Relaxed point defects in Al2SiO5 (P-1)

Each is one defect in a periodic cell, named by the atoms that it adds and removes. Nearby atoms may have rearranged, and its site needn't be the most stable one. Unless it was free, the lattice is the bulk crystal's, which may come from another functional.

One interstitial Cl atom (Al24ClO60Si12, charge -1), loosely relaxed in r2SCAN:
97
Lattice="-1.0915 7.8531 -5.4574 8.2005 0.3091 -5.4586 -3.8857 -7.2415 -5.4608" pbc="T T T"
Cl 2.903 2.063 -14.795
O 2.345 -0.429 -14.578
O 0.492 1.167 -13.451
O 4.19 -2.056 -12.888
Si 4.474 1.191 -12.452
O 3.005 1.906 -12.39
O 2.972 -4.537 -11.899
Si 1.021 -1.84 -11.946
O 0.782 3.05 -11.875
Si 5.962 5.735 -11.936
Al 1.336 1.292 -11.759
O 1.833 -0.452 -11.594
O -2.592 -0.057 -11.352
Al 4.949 -1.644 -11.171
O 4.4 0.132 -11.219
O 3.157 4.094 -11.111
O 1.131 -2.84 -10.667
O 6.094 4.715 -10.678
Al 1.465 -4.697 -10.641
Al -0.686 2.878 -10.629
O -0.088 1.079 -10.541
Al -4.038 -0.053 -10.123
O 2.431 1.678 -10.065
Al 2.947 -0.056 -9.979
O 3.49 -1.811 -9.904
Si 3.289 3.061 -9.851
O -0.112 -4.946 -9.561
O 5.93 -1.199 -9.584
O 4.859 2.619 -9.589
O 3.711 6.338 -9.557
O -1.171 -1.228 -9.543
O -2.211 2.684 -9.504
Si -0.143 0.03 -9.293
Si 4.782 7.555 -9.328
O 1.343 -0.636 -9.076
Al 6.853 5.135 -8.96
O 2.174 -4.188 -8.905
Al 1.864 -2.395 -8.928
O 0.122 3.291 -8.939
Al -0.262 5.133 -8.944
O -2.218 -3.667 -8.59
O 4.981 -3.587 -8.559
O 2.753 3.859 -8.545
Al -2.52 -1.757 -8.4
Al 4.622 -1.753 -8.396
Al 2.406 5.847 -8.367
O -3.297 0.069 -8.349
O 3.845 0.056 -8.342
O 6.447 0.849 -8.035
O -0.611 0.859 -7.98
Al 5.728 2.69 -7.959
Al 0.749 -4.864 -7.925
Al -1.353 2.711 -7.925
O 0.459 -2.901 -7.772
O -1.649 4.648 -7.773
O 5.473 4.597 -7.777
Al -3.62 -4.21 -7.466
Al 3.525 -4.177 -7.362
O 3.125 -2.354 -7.394
Al 1.357 3.324 -7.438
O 0.965 5.137 -7.417
O 1.876 1.554 -7.28
Si 3.357 0.887 -7.038
Si -1.717 -6.614 -6.947
O -0.56 -5.406 -6.767
O -1.654 -1.676 -6.771
O 5.497 -1.666 -6.755
O -2.674 2.123 -6.777
O 4.397 2.142 -6.793
O 3.356 5.817 -6.788
Si -0.096 -2.122 -6.465
Al 7.457 0.984 -6.513
O -0.262 2.75 -6.429
Al 0.296 0.99 -6.345
O -1.383 6.815 -6.165
O 0.74 -0.753 -6.142
O 3.276 -0.155 -5.789
O -2.883 -3.744 -5.716
Al 3.874 -1.93 -5.693
O 2.129 3.717 -5.705
Al 1.794 5.511 -5.72
O -2.728 -6.163 -5.541
O 0.047 -3.129 -5.192
O 5.844 0.711 -5.173
Al -1.737 2.573 -5.181
O -1.148 0.785 -5.108
O 1.4 1.382 -4.791
Si -2.673 -4.777 -4.458
Al 1.862 -0.342 -4.491
O 0.276 5.409 -4.457
O 2.407 -2.107 -4.441
Si 2.224 2.738 -4.408
Si -1.223 -0.275 -3.876
O 0.248 -0.958 -3.638
O -0.989 2.991 -3.499
O 2.726 -0.212 -2.857
O 0.737 1.265 -2.217

One interstitial Cl atom (Al24ClO60Si12, charge +1), loosely relaxed in r2SCAN:
97
Lattice="-1.0915 7.8531 -5.4574 8.2005 0.3091 -5.4586 -3.8857 -7.2415 -5.4608" pbc="T T T"
O 2.399 -0.342 -14.553
O 0.444 1.153 -13.453
O 4.186 -2.064 -12.902
O 2.99 1.836 -12.813
Si 4.458 1.164 -12.53
O 0.961 3.015 -12.112
O 2.946 -4.5 -11.892
Si 0.988 -1.844 -11.94
Si 5.959 5.728 -11.886
Al 1.397 1.253 -11.839
O 1.82 -0.465 -11.616
O 4.366 0.133 -11.282
O -2.737 0.154 -11.261
O 3.474 4.052 -11.261
Al 4.95 -1.648 -11.219
Cl 1.049 4.347 -10.925
Al 1.488 -4.676 -10.665
O 1.1 -2.832 -10.656
O 6.077 4.726 -10.616
O -0.044 1.156 -10.542
Al -0.882 2.849 -10.507
O 2.505 1.715 -10.28
O 4.606 -5.873 -10.225
O 3.505 -1.815 -9.966
Al -4.183 -0.072 -10.019
Al 2.954 -0.052 -10.028
Si 3.375 3.079 -9.93
O -0.108 -4.945 -9.591
O -1.177 -1.191 -9.596
O 5.925 -1.174 -9.619
O 3.721 6.336 -9.606
O -2.338 2.512 -9.519
O 4.89 2.588 -9.548
Si -0.129 0.05 -9.313
Si 4.804 7.573 -9.314
O 1.355 -0.63 -9.099
O 2.276 -4.252 -9.006
Al 1.901 -2.408 -8.965
Al 6.848 5.132 -8.925
O -0.022 3.296 -8.847
Al -0.43 5.163 -8.772
O 4.97 -3.663 -8.651
O -2.218 -3.701 -8.582
O 2.708 3.859 -8.64
Al 4.639 -1.723 -8.484
Al -2.52 -1.759 -8.436
O -3.272 0.047 -8.392
O 3.83 0.074 -8.385
Al 2.444 5.77 -8.366
Al 0.763 -4.862 -8.01
O -0.619 0.84 -7.981
O 6.488 0.866 -7.977
Al -1.429 2.641 -7.879
Al 5.734 2.671 -7.934
O 5.431 4.612 -7.787
O 0.503 -2.951 -7.726
O -1.757 4.581 -7.718
Al 3.647 -4.249 -7.601
O 3.231 -2.384 -7.511
Al -3.634 -4.219 -7.444
Al 1.308 3.323 -7.403
O 0.937 5.168 -7.366
O 1.857 1.545 -7.269
Si -1.589 -6.661 -7.056
Si 3.341 0.867 -7.055
O -0.505 -5.423 -6.761
O -1.677 -1.675 -6.821
O 5.547 -1.598 -6.845
O 4.391 2.106 -6.774
O 3.319 5.857 -6.781
O -2.715 2.088 -6.747
Si -0.164 -2.165 -6.438
O -0.294 2.728 -6.398
Al 0.259 0.965 -6.339
Al 7.397 0.985 -6.35
O 0.71 -0.803 -6.094
O -1.394 6.787 -6.142
O -2.864 -3.812 -5.752
Al 4.09 -1.929 -5.85
O 3.26 -0.237 -5.825
O 2.109 3.744 -5.713
Al 1.726 5.59 -5.707
O -0.267 -3.128 -5.099
O -1.154 0.777 -5.088
O 5.951 0.759 -5.108
Al -1.736 2.561 -5.149
O 1.393 1.373 -4.753
Si -2.748 -4.813 -4.482
Al 1.817 -0.352 -4.534
O 0.268 5.413 -4.477
Si 2.221 2.753 -4.431
O 2.263 -2.12 -4.28
Si -1.244 -0.253 -3.839
O 0.228 -0.924 -3.559
O -0.973 2.976 -3.468
O 2.768 -0.244 -2.918
O 0.816 1.255 -1.814

One interstitial Cl atom (Al24ClO60Si12, charge +3), loosely relaxed in r2SCAN:
97
Lattice="-1.0915 7.8531 -5.4574 8.2005 0.3091 -5.4586 -3.8857 -7.2415 -5.4608" pbc="T T T"
O 2.426 -0.356 -14.554
O 0.508 1.174 -13.499
O 4.231 -2.085 -12.86
O 2.987 1.883 -12.734
Al 2.512 3.669 -12.663
Si 4.475 1.231 -12.536
O 0.893 3.024 -11.974
Si 5.962 5.664 -11.955
Si 1.004 -1.852 -11.935
Al 1.439 1.223 -11.889
O 2.99 -4.526 -11.691
O 1.879 -0.494 -11.618
O 4.373 0.208 -11.261
Al 4.886 -1.508 -11.21
O -2.755 0.159 -11.203
O 3.215 4.092 -11.072
O 1.099 -2.864 -10.655
O 6.103 4.683 -10.662
O 0.011 1.04 -10.588
Al -0.337 2.807 -10.643
O 4.44 -5.941 -10.187
O 2.476 1.704 -10.204
Al -4.183 -0.075 -9.992
Al 2.925 -0.034 -9.996
Si 3.959 -4.419 -9.937
O 3.483 -1.827 -9.936
Si 3.328 3.054 -9.82
O -2.133 2.614 -9.708
O -0.089 -4.969 -9.561
O 5.891 -1.17 -9.594
O 4.884 2.59 -9.582
O 3.787 6.313 -9.56
O -1.167 -1.218 -9.548
Si -0.123 0.027 -9.313
Si 4.83 7.548 -9.344
O 2.42 -4.295 -9.174
O 1.356 -0.642 -9.076
Al 1.881 -2.386 -8.974
Al 6.852 5.129 -8.961
O 0.167 3.281 -8.923
Al -0.173 5.167 -8.854
O 4.728 -3.75 -8.618
O -2.183 -3.721 -8.554
O 2.773 3.841 -8.514
Al -2.496 -1.775 -8.407
Al 4.586 -1.755 -8.394
O 3.835 0.037 -8.372
O -3.256 0.055 -8.362
Al 2.484 5.793 -8.373
Al 0.787 -4.957 -7.959
O -0.62 0.881 -8.02
O 6.525 0.892 -7.997
Al 5.718 2.683 -7.977
Al -1.316 2.698 -7.906
O 0.564 -3.007 -7.829
O -1.657 4.585 -7.826
O 5.481 4.578 -7.763
Al -3.607 -4.254 -7.557
O 3.101 -2.392 -7.399
Al 1.388 3.329 -7.366
O 0.988 5.178 -7.381
O 1.875 1.545 -7.265
Si 3.34 0.853 -7.066
Si -1.573 -6.658 -7
O -0.453 -5.464 -6.758
O 5.491 -1.749 -6.805
O 4.396 2.113 -6.839
O -2.685 2.16 -6.815
O 3.346 5.871 -6.759
O -1.596 -1.852 -6.721
Si 0.031 -2.145 -6.546
Al 7.377 0.874 -6.379
O -0.248 2.744 -6.411
Al 0.293 0.985 -6.35
O 0.781 -0.76 -6.197
O -1.402 6.722 -6.182
O 3.31 -0.159 -5.792
Al 3.914 -1.923 -5.679
O 2.142 3.748 -5.677
Al 1.745 5.6 -5.693
O -3.224 -3.859 -5.583
Al 5.189 2.494 -5.26
O 0.321 -3.147 -5.217
O 5.888 0.711 -5.164
Al -1.738 2.547 -5.188
O -1.147 0.764 -5.123
Cl -1.571 -3.903 -4.933
O 1.398 1.367 -4.732
Al 1.896 -0.359 -4.516
O 2.463 -2.111 -4.42
Si 2.233 2.736 -4.415
O 0.281 5.4 -4.441
Si -1.212 -0.267 -3.863
O 0.264 -0.961 -3.647
O -0.969 2.956 -3.449
O 2.771 -0.234 -2.868
O 0.821 1.275 -1.755

One interstitial Cl atom (Al24ClO60Si12, charge +5), loosely relaxed in r2SCAN:
97
Lattice="-1.0915 7.8531 -5.4574 8.2005 0.3091 -5.4586 -3.8857 -7.2415 -5.4608" pbc="T T T"
O 2.414 -0.335 -14.572
O 0.48 1.224 -13.512
O 4.271 -2.152 -12.85
O 2.977 1.948 -12.768
Si 4.457 1.249 -12.564
Al 2.362 3.661 -12.64
O 0.808 3.043 -11.964
Si 1.004 -1.858 -11.949
Al 1.39 1.237 -11.884
Si 5.942 5.682 -11.946
O 3.126 -4.449 -11.649
O 1.86 -0.481 -11.65
Al 4.96 -1.485 -11.255
O 4.368 0.217 -11.296
O -2.774 0.15 -11.221
O 3.189 4.102 -11.118
Al 1.326 -4.73 -10.718
O 1.154 -2.869 -10.66
Al -0.457 2.845 -10.667
O 6.092 4.687 -10.683
O -0.05 1.073 -10.587
O 2.442 1.71 -10.262
O 4.494 -5.931 -10.225
Si 3.969 -4.417 -10.155
Al 2.917 -0.024 -10.071
O 3.559 -1.809 -9.951
Al -4.179 -0.081 -9.999
Si 3.296 3.055 -9.868
O -0.054 -4.951 -9.57
O -1.165 -1.216 -9.581
O 5.921 -1.146 -9.578
O 4.856 2.595 -9.648
O -2.323 2.655 -9.581
O 3.781 6.348 -9.581
Si 4.824 7.589 -9.353
Si -0.115 0.017 -9.336
O 2.634 -4.232 -9.146
O 1.377 -0.639 -9.119
Al 1.909 -2.375 -8.993
O 0.108 3.279 -8.959
Al 6.843 5.147 -8.978
Al -0.153 5.158 -8.91
O 5.018 -3.738 -8.75
O -2.145 -3.713 -8.607
O 2.762 3.842 -8.554
Al -2.485 -1.758 -8.429
Al 4.552 -1.5 -8.378
O -3.274 0.066 -8.384
O 3.82 0.143 -8.417
Al 2.487 5.795 -8.391
Al 5.661 2.707 -8.062
O -0.583 0.842 -8.009
O 6.519 0.933 -8.002
Al 0.664 -4.96 -7.916
Al -1.217 2.567 -7.871
O 0.591 -3.01 -7.822
O -1.704 4.543 -7.844
O 5.486 4.572 -7.779
Al -3.578 -4.276 -7.709
O 3.191 -2.401 -7.478
Al 1.406 3.341 -7.379
O 0.97 5.171 -7.412
O 1.881 1.565 -7.273
Si 3.344 0.9 -7.064
Si -1.606 -6.671 -7.015
O -1.604 -1.762 -6.785
O 5.496 -1.708 -6.836
O 4.432 2.141 -6.839
O -2.667 2.156 -6.849
O 3.346 5.859 -6.78
O -0.559 -5.424 -6.698
Si -0.024 -2.158 -6.543
Al 7.4 0.869 -6.41
O -0.215 2.737 -6.404
Al 0.332 0.958 -6.332
O 0.791 -0.799 -6.173
O -1.397 6.718 -6.211
O 3.324 -0.161 -5.832
Al 3.935 -1.915 -5.691
O 2.169 3.757 -5.718
Al 1.743 5.602 -5.71
O -2.864 -3.831 -5.507
O 0.048 -3.201 -5.229
O 5.922 0.769 -5.171
Al -1.742 2.549 -5.222
O -1.126 0.777 -5.123
O 1.436 1.365 -4.748
O 2.45 -2.129 -4.46
Al 1.907 -0.368 -4.532
Si 2.265 2.746 -4.463
O 0.268 5.392 -4.442
Cl -1.824 -3.824 -4.138
Si -1.171 -0.233 -3.857
O 0.278 -0.965 -3.631
O -0.995 2.961 -3.491
O 2.781 -0.229 -2.88
O 0.8 1.275 -1.803

One interstitial Cl atom (Al24ClO60Si12, atomic moments summing to 0.9 μB), loosely relaxed in r2SCAN:
97
Lattice="-1.0915 7.8531 -5.4574 8.2005 0.3091 -5.4586 -3.8857 -7.2415 -5.4608" pbc="T T T"
O 2.45 -0.277 -14.602
O 0.477 1.16 -13.459
O 4.146 -2.124 -12.871
O 2.979 1.847 -12.666
Si 4.438 1.206 -12.267
Si 5.91 5.708 -11.957
Si 0.993 -1.814 -11.945
O 0.789 3.035 -11.915
Al 1.343 1.283 -11.795
O 1.834 -0.446 -11.601
O -2.846 0.063 -11.505
Al 4.939 -1.622 -11.174
O 3.15 4.056 -11.154
O 4.361 0.215 -10.978
Al 1.476 -4.665 -10.661
O 1.118 -2.827 -10.678
Al -0.645 2.929 -10.665
O 6.09 4.754 -10.655
O -0.103 1.092 -10.546
O 4.529 -5.801 -10.373
Al -4.306 -0.084 -10.27
O 2.421 1.702 -10.161
O 3.476 -1.83 -9.902
O -3.614 -1.746 -9.905
Al 2.903 -0.054 -9.928
Si 3.276 3.073 -9.863
O -2.248 3.073 -9.679
O -0.108 -4.921 -9.594
O -1.176 -1.23 -9.565
O 5.94 -1.241 -9.56
O 4.84 2.644 -9.587
O 3.795 6.34 -9.587
Si -0.133 0.033 -9.289
Si 4.819 7.599 -9.331
Cl -2.707 0.938 -9.185
O 1.342 -0.653 -9.084
O 2.254 -4.277 -8.961
Al 1.89 -2.432 -8.962
Al -0.25 5.15 -8.953
O 0.108 3.291 -8.934
Al 6.855 5.174 -8.93
O -2.247 -3.715 -8.59
O 4.849 -3.735 -8.574
O 2.744 3.868 -8.555
Al -2.491 -1.862 -8.373
Al 4.583 -1.769 -8.411
Al 2.458 5.808 -8.419
O 3.823 0.048 -8.327
Al 0.774 -4.873 -7.974
O 6.465 0.868 -8.039
Al 5.695 2.722 -7.979
O -0.511 0.863 -7.948
Al -1.392 2.763 -7.94
O 0.494 -2.928 -7.824
O -1.658 4.645 -7.776
O 5.427 4.667 -7.814
O -3.274 -0.317 -7.745
Al -3.677 -4.221 -7.432
Al 3.484 -4.227 -7.409
O 3.101 -2.384 -7.417
Al 1.337 3.344 -7.424
O 0.969 5.175 -7.446
O 1.892 1.587 -7.255
Si -1.624 -6.637 -7.17
Si 3.36 0.897 -7.034
O -0.559 -5.427 -6.812
O 5.45 -1.722 -6.795
O 4.396 2.148 -6.795
O 3.321 5.879 -6.785
O -1.609 -1.796 -6.746
O -2.705 2.163 -6.719
Si -0.031 -2.128 -6.503
O 6.784 2.761 -6.487
Al 7.33 1.023 -6.425
O -0.281 2.772 -6.427
Al 0.297 1.011 -6.329
O 0.775 -0.737 -6.174
O -1.504 6.811 -6.239
O 3.309 -0.157 -5.797
O -2.966 -3.766 -5.748
Al 3.879 -1.955 -5.725
O 2.092 3.774 -5.702
Al 1.74 5.606 -5.739
O 0.212 -3.089 -5.239
Al -1.725 2.591 -5.165
O -1.152 0.776 -5.111
O 5.93 0.783 -5.131
O 1.394 1.384 -4.765
Al 1.871 -0.371 -4.592
Si -2.804 -4.744 -4.479
O 2.457 -2.12 -4.467
Si 2.223 2.758 -4.438
Si -1.225 -0.287 -3.871
O 0.274 -0.937 -3.649
O -0.999 3.001 -3.501
O 2.801 -0.193 -3.009
O 0.772 1.271 -1.906

One interstitial Cl atom (Al24ClO60Si12, charge +2, atomic moments summing to 0.9 μB), relaxed in r2SCAN:
97
Lattice="-1.0915 7.8531 -5.4574 8.2005 0.3091 -5.4586 -3.8857 -7.2415 -5.4608" pbc="T T T"
O 2.409 -0.334 -14.548
O 0.448 1.167 -13.447
O 4.188 -2.065 -12.894
O 2.965 1.863 -12.775
Si 4.445 1.177 -12.519
O 0.873 3.016 -12.046
O 2.953 -4.502 -11.896
Si 0.998 -1.846 -11.939
Si 5.968 5.727 -11.889
Al 1.386 1.243 -11.829
O 1.832 -0.468 -11.614
O -2.739 0.15 -11.259
O 4.366 0.141 -11.271
Al 4.946 -1.647 -11.216
O 3.318 4.088 -11.184
Cl 1.06 4.38 -10.914
Al 1.483 -4.68 -10.673
O 1.112 -2.839 -10.659
O 6.054 4.72 -10.623
O -0.056 1.107 -10.548
Al -0.892 2.747 -10.533
O 2.483 1.709 -10.251
O 4.602 -5.872 -10.224
O 3.511 -1.823 -9.96
Al -4.183 -0.07 -10.014
Al 2.953 -0.06 -10.024
Si 3.351 3.048 -9.863
O -0.114 -4.948 -9.603
O -1.184 -1.206 -9.579
O 5.949 -1.205 -9.623
O 4.879 2.595 -9.555
O 3.742 6.354 -9.597
O -2.339 2.529 -9.523
Si -0.132 0.027 -9.301
Si 4.822 7.589 -9.306
O 1.356 -0.638 -9.094
O 2.269 -4.263 -8.99
Al 1.905 -2.408 -8.983
O -0.017 3.291 -8.874
Al 6.844 5.134 -8.925
Al -0.388 5.159 -8.727
O -2.218 -3.702 -8.576
O 4.96 -3.673 -8.64
O 2.698 3.857 -8.602
Al 4.645 -1.733 -8.483
Al -2.532 -1.762 -8.43
O -3.284 0.059 -8.381
O 3.837 0.072 -8.386
Al 2.476 5.783 -8.352
Al 0.736 -4.871 -8.017
O -0.625 0.84 -7.983
O 6.497 0.854 -7.989
Al -1.433 2.646 -7.885
Al 5.745 2.674 -7.939
O 0.514 -2.946 -7.766
O 5.431 4.614 -7.793
O -1.749 4.585 -7.728
Al 3.599 -4.248 -7.644
O 3.228 -2.379 -7.495
Al -3.632 -4.222 -7.444
Al 1.307 3.32 -7.386
O 0.943 5.175 -7.38
O 1.856 1.55 -7.275
Si -1.609 -6.677 -7.063
Si 3.345 0.886 -7.068
O -0.528 -5.441 -6.771
O -1.667 -1.684 -6.814
O 5.55 -1.618 -6.845
O 4.397 2.119 -6.79
O 3.326 5.86 -6.766
O -2.737 2.117 -6.745
Si -0.138 -2.136 -6.506
Al 7.396 0.981 -6.356
O -0.299 2.735 -6.408
Al 0.259 0.973 -6.345
O 0.73 -0.797 -6.119
O -1.39 6.784 -6.145
Al 4.103 -1.835 -5.834
O 3.269 -0.194 -5.821
O -2.842 -3.808 -5.746
O 2.099 3.751 -5.71
Al 1.729 5.592 -5.696
O -0.106 -3.175 -5.183
Al -1.734 2.559 -5.152
O -1.154 0.77 -5.098
O 5.952 0.763 -5.111
O 1.38 1.38 -4.756
Si -2.757 -4.815 -4.48
Al 1.827 -0.331 -4.541
O 0.26 5.414 -4.473
Si 2.214 2.758 -4.431
O 2.343 -2.104 -4.325
Si -1.232 -0.265 -3.85
O 0.248 -0.952 -3.595
O -0.975 2.977 -3.475
O 2.764 -0.255 -2.923
O 0.804 1.246 -1.822

One interstitial Cl atom (Al24ClO60Si12, charge +4, atomic moments summing to 0.9 μB), loosely relaxed in r2SCAN:
97
Lattice="-1.0915 7.8531 -5.4574 8.2005 0.3091 -5.4586 -3.8857 -7.2415 -5.4608" pbc="T T T"
O 2.419 -0.314 -14.562
O 0.479 1.22 -13.496
O 4.211 -2.021 -12.961
O 2.989 1.939 -12.766
Al 2.389 3.649 -12.67
Si 4.475 1.25 -12.556
O 0.822 3.042 -11.96
Si 1.004 -1.85 -11.941
Al 1.404 1.244 -11.872
Si 5.971 5.679 -11.912
O 2.948 -4.53 -11.705
O 1.861 -0.475 -11.634
Al 4.914 -1.538 -11.289
O 4.379 0.2 -11.302
O -2.77 0.174 -11.232
O 3.201 4.084 -11.122
O 1.125 -2.865 -10.655
O -0.029 1.079 -10.574
Al -0.455 2.839 -10.642
O 6.093 4.692 -10.636
O 4.461 -5.892 -10.281
Si 3.954 -4.364 -10.248
O 2.469 1.711 -10.249
Al 2.928 -0.023 -10.059
Al -4.187 -0.042 -10.018
O 3.521 -1.791 -9.946
Si 3.327 3.055 -9.853
O -0.064 -4.949 -9.554
O -1.157 -1.196 -9.585
O 5.924 -1.189 -9.606
O 4.881 2.594 -9.603
O 3.788 6.336 -9.574
O -2.204 2.58 -9.512
Si -0.106 0.029 -9.32
Si 4.822 7.583 -9.338
O 2.625 -4.225 -9.179
O 1.377 -0.637 -9.101
Al 1.906 -2.38 -8.999
Al 6.856 5.163 -8.957
O 4.993 -3.739 -8.867
O 0.156 3.279 -8.933
Al -0.139 5.153 -8.881
O -2.158 -3.687 -8.607
Al -2.494 -1.718 -8.457
O 2.78 3.845 -8.548
Al 4.572 -1.546 -8.399
O -3.259 0.112 -8.406
O 3.833 0.111 -8.41
Al 2.496 5.796 -8.386
O -0.578 0.845 -7.991
O 6.494 0.879 -8.015
Al 5.701 2.707 -7.997
Al 0.674 -4.956 -7.906
O 0.594 -3.009 -7.816
Al -1.21 2.59 -7.843
O 5.478 4.587 -7.77
O -1.575 4.559 -7.732
Al -3.551 -4.216 -7.623
O 3.206 -2.417 -7.479
Al 1.422 3.335 -7.376
O 1.002 5.178 -7.405
O 1.877 1.548 -7.276
Si 3.34 0.879 -7.071
Si -1.623 -6.65 -7.027
O -1.617 -1.785 -6.796
O 5.518 -1.748 -6.846
O 4.395 2.129 -6.836
O -2.661 2.163 -6.809
O 3.351 5.877 -6.774
O -0.565 -5.409 -6.698
Si -0.037 -2.17 -6.535
Al 7.365 0.864 -6.425
O -0.202 2.727 -6.374
Al 0.332 0.953 -6.324
O 0.779 -0.809 -6.171
O -1.403 6.735 -6.183
O -3.215 -3.763 -5.793
O 3.319 -0.184 -5.838
Al 3.944 -1.934 -5.692
O 2.174 3.757 -5.711
Al 1.745 5.62 -5.715
Al 5.188 2.492 -5.257
O 0.092 -3.204 -5.215
O 5.887 0.737 -5.163
Al -1.723 2.549 -5.174
O -1.122 0.764 -5.115
O 1.445 1.359 -4.748
O 2.462 -2.133 -4.451
Al 1.908 -0.377 -4.531
O 0.282 5.429 -4.485
Si 2.253 2.751 -4.449
Cl -1.74 -3.863 -4.147
Si -1.18 -0.266 -3.867
O 0.279 -0.98 -3.632
O -0.97 2.961 -3.45
O 2.78 -0.221 -2.883
O 0.778 1.267 -1.837
